Relaxed structures from a DFT study of gaseous Ir(acac); name: (acetylacetonato)iridium

They can include metastable forms and fragments. An ion may have rearranged or come apart. Learned potentials proposed many of the starting structures.

The cation of Ir(acac) (5 C, 7 H, 1 Ir and 2 O atoms, charge +1, doublet), relaxed in ωB97X-D3(BJ):
15
pbc="F F F"
Ir 2.575 -1.159 -0.189
C 0.314 2.116 -1.422
C 0.668 0.828 -0.748
O 1.897 0.459 -0.954
C -0.267 0.121 0.021
C -0.088 -1.089 0.706
C -1.199 -1.718 1.486
O 1.017 -1.772 0.74
H -0.726 2.403 -1.227
H 0.471 2.012 -2.507
H 0.99 2.909 -1.065
H -1.258 0.568 0.094
H -1.389 -2.729 1.094
H -2.118 -1.123 1.434
H -0.887 -1.826 2.537

The anion of Ir(acac) (5 C, 7 H, 1 Ir and 2 O atoms, charge -1, quartet), relaxed in ωB97X-D3(BJ):
15
pbc="F F F"
Ir 2.898 -1.325 -0.191
C -0.645 0.241 -2.464
C 0.25 -0.142 -1.29
O 1.354 -0.653 -1.612
C -0.238 0.108 0.016
C 0.411 -0.161 1.244
C -0.326 0.204 2.528
O 1.548 -0.677 1.418
H -1.602 0.684 -2.149
H -0.843 -0.657 -3.071
H -0.107 0.958 -3.104
H -1.23 0.562 0.083
H -0.444 -0.703 3.143
H -1.315 0.649 2.345
H 0.29 0.912 3.104
